Relaxed structures from a DFT study of the reaction Ge (adatom) + Si (top layer) → Ge (top layer) + Si (adatom) (incorporation of an adatom) on clean Si(001)-2×1, strained by −1.5% in its plane

They can include metastable forms and reference structures, such as a clean host or a free molecule. Learned potentials proposed many of the starting structures, and made any amorphous part.

A slab (GeH32Si112), relaxed in r2SCAN+rVV10 with the first 64 atoms held:
145
Lattice="15.1441 0 0 0 15.1441 0 0 0 25" pbc="T T F"
H 1.893 0.771 6
H 5.679 0.771 6
H 9.465 0.771 6
H 13.251 0.771 6
H 1.893 3.015 6
H 5.679 3.015 6
H 9.465 3.015 6
H 13.251 3.015 6
H 1.893 4.557 6
H 5.679 4.557 6
H 9.465 4.557 6
H 13.251 4.557 6
H 1.893 6.801 6
H 5.679 6.801 6
H 9.465 6.801 6
H 13.251 6.801 6
H 1.893 8.343 6
H 5.679 8.343 6
H 9.465 8.343 6
H 13.251 8.343 6
H 1.893 10.587 6
H 5.679 10.587 6
H 9.465 10.587 6
H 13.251 10.587 6
H 1.893 12.129 6
H 5.679 12.129 6
H 9.465 12.129 6
H 13.251 12.129 6
H 1.893 14.373 6
H 5.679 14.373 6
H 9.465 14.373 6
H 13.251 14.373 6
Si 1.893 1.893 6.98
Si 5.679 1.893 6.98
Si 9.465 1.893 6.98
Si 13.251 1.893 6.98
Si 1.893 5.679 6.98
Si 5.679 5.679 6.98
Si 9.465 5.679 6.98
Si 13.251 5.679 6.98
Si 1.893 9.465 6.98
Si 5.679 9.465 6.98
Si 9.465 9.465 6.98
Si 13.251 9.465 6.98
Si 1.893 13.251 6.98
Si 5.679 13.251 6.98
Si 9.465 13.251 6.98
Si 13.251 13.251 6.98
Si 0 1.893 8.354
Si 3.786 1.893 8.354
Si 7.572 1.893 8.354
Si 11.358 1.893 8.354
Si 0 5.679 8.354
Si 3.786 5.679 8.354
Si 7.572 5.679 8.354
Si 11.358 5.679 8.354
Si 0 9.465 8.354
Si 3.786 9.465 8.354
Si 7.572 9.465 8.354
Si 11.358 9.465 8.354
Si 0 13.251 8.354
Si 3.786 13.251 8.354
Si 7.572 13.251 8.354
Si 11.358 13.251 8.354
Si 7.553 0.001 9.72
Si 11.423 0 9.727
Si 3.789 3.788 9.738
Si 7.513 3.786 9.725
Si 11.391 3.791 9.739
Si 15.088 3.788 9.736
Si 3.854 7.571 9.728
Si 7.565 7.569 9.72
Si 11.408 7.562 9.71
Si 15.137 7.574 9.729
Si 3.803 11.362 9.723
Si 7.514 11.359 9.721
Si 11.355 11.369 9.704
Si 15.091 11.358 9.72
Si 3.832 15.137 9.738
Si 15.125 15.138 9.733
Si 9.49 0.004 10.996
Si 1.856 3.802 11.043
Si 9.443 3.791 11.004
Si 1.932 7.549 11.019
Si 9.496 7.569 11.006
Si 1.872 11.337 11.011
Si 9.438 11.355 11.006
Si 1.904 15.119 11.04
Si 13.203 11.395 11.136
Si 5.706 0.005 11.186
Si 13.281 0.013 11.202
Si 5.65 3.781 11.185
Si 13.242 3.813 11.221
Si 13.262 7.542 11.154
Si 5.726 7.556 11.181
Si 5.656 11.36 11.179
Si 9.463 1.894 12.343
Si 9.459 13.256 12.338
Si 1.881 1.883 12.364
Si 1.867 5.693 12.413
Si 9.476 5.68 12.359
Si 1.971 9.451 12.355
Si 9.493 9.462 12.352
Si 1.86 13.199 12.396
Si 13.179 9.479 12.465
Si 5.673 1.891 12.611
Si 13.252 1.907 12.624
Si 5.681 5.666 12.606
Si 5.731 9.46 12.573
Si 5.696 13.255 12.596
Si 13.226 13.251 12.608
Si 13.292 5.709 12.664
Si 0.025 9.477 13.648
Si 3.681 1.788 13.889
Si 11.255 1.796 13.887
Si 0.088 2.033 13.917
Si 7.665 1.998 13.883
Si 7.668 5.531 13.879
Si 3.707 5.793 13.894
Si 11.28 5.81 13.902
Si 3.786 9.283 13.876
Si 11.303 9.357 13.89
Si 7.694 9.599 13.867
Si 0.036 13.144 13.943
Si 7.673 13.141 13.887
Si 3.715 13.362 13.884
Si 11.246 13.378 13.885
Si 0.132 5.738 13.998
Si 8.561 0.001 14.625
Si 2.811 3.803 14.643
Si 10.366 3.806 14.626
Si 2.984 11.302 14.59
Si 10.385 11.357 14.613
Si 0.968 0.017 14.664
Ge 8.553 7.562 14.711
Si 0.92 7.717 15.101
Si 0.702 11.215 15.165
Si 10.774 0.013 15.389
Si 0.605 3.838 15.372
Si 8.151 3.77 15.382
Si 3.299 7.566 15.414
Si 10.863 7.589 15.419
Si 8.169 11.36 15.377
Si 3.192 15.139 15.369
Si 14.612 9.343 15.978

A slab (GeH32Si112), relaxed in r2SCAN+rVV10 with the first 64 atoms held:
145
Lattice="15.1441 0 0 0 15.1441 0 0 0 25" pbc="T T F"
H 1.893 0.771 6
H 5.679 0.771 6
H 9.465 0.771 6
H 13.251 0.771 6
H 1.893 3.015 6
H 5.679 3.015 6
H 9.465 3.015 6
H 13.251 3.015 6
H 1.893 4.557 6
H 5.679 4.557 6
H 9.465 4.557 6
H 13.251 4.557 6
H 1.893 6.801 6
H 5.679 6.801 6
H 9.465 6.801 6
H 13.251 6.801 6
H 1.893 8.343 6
H 5.679 8.343 6
H 9.465 8.343 6
H 13.251 8.343 6
H 1.893 10.587 6
H 5.679 10.587 6
H 9.465 10.587 6
H 13.251 10.587 6
H 1.893 12.129 6
H 5.679 12.129 6
H 9.465 12.129 6
H 13.251 12.129 6
H 1.893 14.373 6
H 5.679 14.373 6
H 9.465 14.373 6
H 13.251 14.373 6
Si 1.893 1.893 6.98
Si 5.679 1.893 6.98
Si 9.465 1.893 6.98
Si 13.251 1.893 6.98
Si 1.893 5.679 6.98
Si 5.679 5.679 6.98
Si 9.465 5.679 6.98
Si 13.251 5.679 6.98
Si 1.893 9.465 6.98
Si 5.679 9.465 6.98
Si 9.465 9.465 6.98
Si 13.251 9.465 6.98
Si 1.893 13.251 6.98
Si 5.679 13.251 6.98
Si 9.465 13.251 6.98
Si 13.251 13.251 6.98
Si 0 1.893 8.354
Si 3.786 1.893 8.354
Si 7.572 1.893 8.354
Si 11.358 1.893 8.354
Si 0 5.679 8.354
Si 3.786 5.679 8.354
Si 7.572 5.679 8.354
Si 11.358 5.679 8.354
Si 0 9.465 8.354
Si 3.786 9.465 8.354
Si 7.572 9.465 8.354
Si 11.358 9.465 8.354
Si 0 13.251 8.354
Si 3.786 13.251 8.354
Si 7.572 13.251 8.354
Si 11.358 13.251 8.354
Si 3.837 0.01 9.708
Si 11.425 0 9.726
Si 15.137 0.003 9.719
Si 3.818 3.78 9.737
Si 7.517 3.785 9.738
Si 11.363 3.784 9.739
Si 15.084 3.787 9.723
Si 3.851 7.572 9.729
Si 7.553 7.578 9.733
Si 11.403 7.579 9.741
Si 15.124 7.571 9.721
Si 3.781 11.348 9.703
Si 7.52 11.358 9.722
Si 11.377 11.355 9.724
Si 15.084 11.357 9.718
Si 7.566 15.142 9.728
Si 1.926 0.003 11.002
Si 9.506 0.019 11.018
Si 1.87 3.782 11
Si 9.431 3.77 11.046
Si 1.917 7.567 10.998
Si 9.473 7.595 11.043
Si 1.863 11.358 11.002
Si 9.447 11.377 11.014
Si 5.628 11.324 11.134
Si 5.69 0.03 11.152
Si 13.296 0.018 11.178
Si 5.667 3.756 11.219
Si 13.226 3.791 11.188
Si 5.71 7.561 11.204
Si 13.279 7.568 11.189
Si 13.23 11.36 11.18
Si 1.891 5.676 12.343
Si 1.885 9.461 12.34
Si 1.917 13.252 12.345
Si 1.901 1.893 12.353
Si 9.44 1.876 12.41
Si 9.458 5.688 12.372
Si 9.434 9.514 12.399
Si 9.545 13.263 12.36
Si 5.604 13.239 12.466
Si 13.258 1.905 12.606
Si 5.677 5.662 12.623
Si 13.247 5.68 12.615
Si 5.651 9.471 12.607
Si 13.269 9.466 12.595
Si 13.305 13.262 12.575
Si 5.719 1.859 12.663
Si 7.595 13.24 13.647
Si 3.702 1.768 13.895
Si 11.28 1.788 13.89
Si 0.099 2.009 13.89
Si 7.657 5.501 13.906
Si 0.096 5.566 13.887
Si 3.682 5.781 13.888
Si 11.261 5.797 13.9
Si 3.672 9.344 13.885
Si 11.291 9.359 13.884
Si 0.1 9.583 13.892
Si 7.606 9.598 13.933
Si 0.124 13.148 13.877
Si 3.723 13.36 13.885
Si 11.362 13.443 13.882
Si 7.704 1.824 13.995
Si 1.008 0.009 14.624
Si 2.799 3.771 14.631
Si 10.377 3.78 14.637
Si 0.987 7.572 14.627
Si 2.811 11.364 14.619
Si 10.558 11.422 14.588
Ge 8.517 7.549 14.749
Si 8.497 14.998 15.096
Si 8.276 11.509 15.167
Si 10.873 0.019 15.416
Si 8.171 3.718 15.371
Si 0.583 3.787 15.388
Si 3.201 7.564 15.388
Si 10.828 7.588 15.406
Si 0.594 11.371 15.384
Si 3.227 15.132 15.389
Si 7.042 13.378 15.975

A slab (GeH32Si112), relaxed in r2SCAN+rVV10 with the first 64 atoms held:
145
Lattice="15.1441 0 0 0 15.1441 0 0 0 25" pbc="T T F"
H 1.893 0.771 6
H 5.679 0.771 6
H 9.465 0.771 6
H 13.251 0.771 6
H 1.893 3.015 6
H 5.679 3.015 6
H 9.465 3.015 6
H 13.251 3.015 6
H 1.893 4.557 6
H 5.679 4.557 6
H 9.465 4.557 6
H 13.251 4.557 6
H 1.893 6.801 6
H 5.679 6.801 6
H 9.465 6.801 6
H 13.251 6.801 6
H 1.893 8.343 6
H 5.679 8.343 6
H 9.465 8.343 6
H 13.251 8.343 6
H 1.893 10.587 6
H 5.679 10.587 6
H 9.465 10.587 6
H 13.251 10.587 6
H 1.893 12.129 6
H 5.679 12.129 6
H 9.465 12.129 6
H 13.251 12.129 6
H 1.893 14.373 6
H 5.679 14.373 6
H 9.465 14.373 6
H 13.251 14.373 6
Si 1.893 1.893 6.98
Si 5.679 1.893 6.98
Si 9.465 1.893 6.98
Si 13.251 1.893 6.98
Si 1.893 5.679 6.98
Si 5.679 5.679 6.98
Si 9.465 5.679 6.98
Si 13.251 5.679 6.98
Si 1.893 9.465 6.98
Si 5.679 9.465 6.98
Si 9.465 9.465 6.98
Si 13.251 9.465 6.98
Si 1.893 13.251 6.98
Si 5.679 13.251 6.98
Si 9.465 13.251 6.98
Si 13.251 13.251 6.98
Si 0 1.893 8.354
Si 3.786 1.893 8.354
Si 7.572 1.893 8.354
Si 11.358 1.893 8.354
Si 0 5.679 8.354
Si 3.786 5.679 8.354
Si 7.572 5.679 8.354
Si 11.358 5.679 8.354
Si 0 9.465 8.354
Si 3.786 9.465 8.354
Si 7.572 9.465 8.354
Si 11.358 9.465 8.354
Si 0 13.251 8.354
Si 3.786 13.251 8.354
Si 7.572 13.251 8.354
Si 11.358 13.251 8.354
Si 3.846 -0.001 9.723
Si 7.567 0.003 9.739
Si 11.415 0.003 9.736
Si 15.112 0.005 9.738
Si 3.792 3.782 9.718
Si 7.506 3.786 9.727
Si 11.365 3.788 9.728
Si 15.093 3.776 9.707
Si 0.004 7.583 9.704
Si 3.848 7.574 9.721
Si 7.554 7.575 9.726
Si 11.41 7.572 9.723
Si 3.804 11.36 9.72
Si 7.526 11.35 9.74
Si 11.377 11.352 9.732
Si 15.08 11.358 9.727
Si 1.916 0.003 11
Si 9.501 0.019 11.041
Si 1.861 3.783 11.002
Si 9.427 3.766 11.021
Si 1.923 7.572 11.002
Si 9.484 7.555 11.016
Si 9.456 11.335 11.041
Si 1.868 11.363 10.998
Si 13.3 7.605 11.138
Si 13.262 0.026 11.221
Si 5.633 3.768 11.175
Si 13.241 3.753 11.151
Si 5.703 7.573 11.186
Si 5.648 11.366 11.185
Si 13.222 11.368 11.201
Si 5.705 15.14 11.188
Si 1.869 5.678 12.345
Si 1.899 9.469 12.34
Si 1.894 13.254 12.344
Si 1.885 1.893 12.353
Si 9.492 1.908 12.413
Si 9.392 5.668 12.361
Si 9.501 9.418 12.401
Si 9.476 13.245 12.361
Si 13.325 5.686 12.465
Si 5.672 1.883 12.606
Si 5.624 5.664 12.574
Si 5.659 9.474 12.597
Si 13.275 9.463 12.608
Si 5.681 13.251 12.614
Si 13.251 13.263 12.623
Si 13.212 1.923 12.663
Si 11.337 5.692 13.652
Si 3.687 1.779 13.889
Si 0.085 2.016 13.894
Si 7.649 2.002 13.891
Si 7.571 5.461 13.867
Si 0.062 5.567 13.885
Si 3.662 5.782 13.876
Si 3.683 9.351 13.892
Si 0.112 9.585 13.884
Si 7.643 9.608 13.87
Si 0.101 13.147 13.889
Si 7.675 13.153 13.886
Si 3.69 13.364 13.889
Si 11.268 13.387 13.912
Si 11.229 1.946 13.997
Si 11.327 9.353 13.952
Si 0.987 0.013 14.63
Si 8.553 0.017 14.639
Si 2.778 3.778 14.625
Si 0.972 7.565 14.618
Si 2.794 11.361 14.628
Ge 8.334 7.516 14.684
Si 10.391 11.372 14.665
Si 10.449 3.927 15.102
Si 10.695 7.421 15.189
Si 3.203 0 15.387
Si 10.76 0.047 15.373
Si 0.558 3.797 15.391
Si 8.063 3.764 15.414
Si 3.189 7.561 15.381
Si 0.58 11.364 15.391
Si 8.166 11.366 15.366
Si 11.92 5.539 15.976

A slab (GeH32Si112), relaxed in r2SCAN+rVV10 with the first 64 atoms held:
145
Lattice="15.1441 0 0 0 15.1441 0 0 0 25" pbc="T T F"
H 1.893 0.771 6
H 5.679 0.771 6
H 9.465 0.771 6
H 13.251 0.771 6
H 1.893 3.015 6
H 5.679 3.015 6
H 9.465 3.015 6
H 13.251 3.015 6
H 1.893 4.557 6
H 5.679 4.557 6
H 9.465 4.557 6
H 13.251 4.557 6
H 1.893 6.801 6
H 5.679 6.801 6
H 9.465 6.801 6
H 13.251 6.801 6
H 1.893 8.343 6
H 5.679 8.343 6
H 9.465 8.343 6
H 13.251 8.343 6
H 1.893 10.587 6
H 5.679 10.587 6
H 9.465 10.587 6
H 13.251 10.587 6
H 1.893 12.129 6
H 5.679 12.129 6
H 9.465 12.129 6
H 13.251 12.129 6
H 1.893 14.373 6
H 5.679 14.373 6
H 9.465 14.373 6
H 13.251 14.373 6
Si 1.893 1.893 6.98
Si 5.679 1.893 6.98
Si 9.465 1.893 6.98
Si 13.251 1.893 6.98
Si 1.893 5.679 6.98
Si 5.679 5.679 6.98
Si 9.465 5.679 6.98
Si 13.251 5.679 6.98
Si 1.893 9.465 6.98
Si 5.679 9.465 6.98
Si 9.465 9.465 6.98
Si 13.251 9.465 6.98
Si 1.893 13.251 6.98
Si 5.679 13.251 6.98
Si 9.465 13.251 6.98
Si 13.251 13.251 6.98
Si 0 1.893 8.354
Si 3.786 1.893 8.354
Si 7.572 1.893 8.354
Si 11.358 1.893 8.354
Si 0 5.679 8.354
Si 3.786 5.679 8.354
Si 7.572 5.679 8.354
Si 11.358 5.679 8.354
Si 0 9.465 8.354
Si 3.786 9.465 8.354
Si 7.572 9.465 8.354
Si 11.358 9.465 8.354
Si 0 13.251 8.354
Si 3.786 13.251 8.354
Si 7.572 13.251 8.354
Si 11.358 13.251 8.354
Si 7.507 0 9.724
Si 11.377 0.002 9.722
Si 15.085 0.002 9.723
Si 3.84 3.781 9.718
Si 7.562 3.788 9.736
Si 11.409 3.788 9.736
Si 15.116 3.787 9.731
Si 3.805 7.57 9.718
Si 7.521 7.575 9.732
Si 11.375 7.572 9.725
Si 15.094 7.567 9.713
Si 3.853 11.36 9.725
Si 7.551 11.357 9.726
Si 11.409 11.358 9.73
Si 15.132 11.362 9.722
Si 3.81 15.141 9.729
Si 9.439 0.011 10.994
Si 1.914 3.785 10.999
Si 9.492 3.813 11.042
Si 1.871 7.568 10.997
Si 9.45 7.595 11.023
Si 1.925 11.36 11.001
Si 9.481 11.355 11.015
Si 1.868 15.142 11.001
Si 13.224 0.013 11.186
Si 5.696 3.766 11.177
Si 13.267 3.793 11.206
Si 13.239 7.548 11.162
Si 5.647 7.557 11.178
Si 5.707 11.351 11.198
Si 13.28 11.366 11.179
Si 5.656 15.127 11.205
Si 1.886 1.891 12.344
Si 1.882 5.678 12.345
Si 1.906 9.462 12.338
Si 9.431 13.258 12.329
Si 9.447 1.895 12.365
Si 9.447 5.722 12.393
Si 9.443 9.479 12.384
Si 1.9 13.252 12.35
Si 13.311 9.445 12.544
Si 5.673 1.882 12.612
Si 13.242 1.896 12.622
Si 5.654 5.653 12.579
Si 13.234 5.691 12.628
Si 5.678 9.442 12.594
Si 5.704 13.236 12.638
Si 13.27 13.264 12.597
Si 11.347 9.525 13.812
Si 11.25 13.279 13.829
Si 0.093 1.78 13.89
Si 7.647 1.757 13.912
Si 3.682 1.997 13.885
Si 11.252 2.039 13.908
Si 3.683 5.555 13.879
Si 11.249 5.661 13.937
Si 0.089 5.794 13.89
Si 7.608 5.769 13.876
Si 0.113 9.343 13.877
Si 7.646 9.36 13.887
Si 3.699 9.566 13.879
Si 3.699 13.132 13.896
Si 7.718 13.333 13.913
Si 0.102 13.368 13.894
Si 0.984 3.787 14.626
Si 8.513 3.781 14.604
Si 2.801 7.563 14.62
Si 0.989 11.354 14.619
Si 2.797 15.135 14.632
Si 10.301 0.073 14.665
Si 10.337 7.655 14.735
Si 8.177 11.319 15.049
Si 10.8 11.369 15.099
Si 0.581 0.002 15.394
Si 3.199 3.78 15.383
Si 10.723 3.832 15.361
Si 0.587 7.571 15.388
Si 3.202 11.344 15.38
Si 8.096 15.127 15.429
Ge 8.026 7.563 15.528
Si 9.479 10.256 16.616
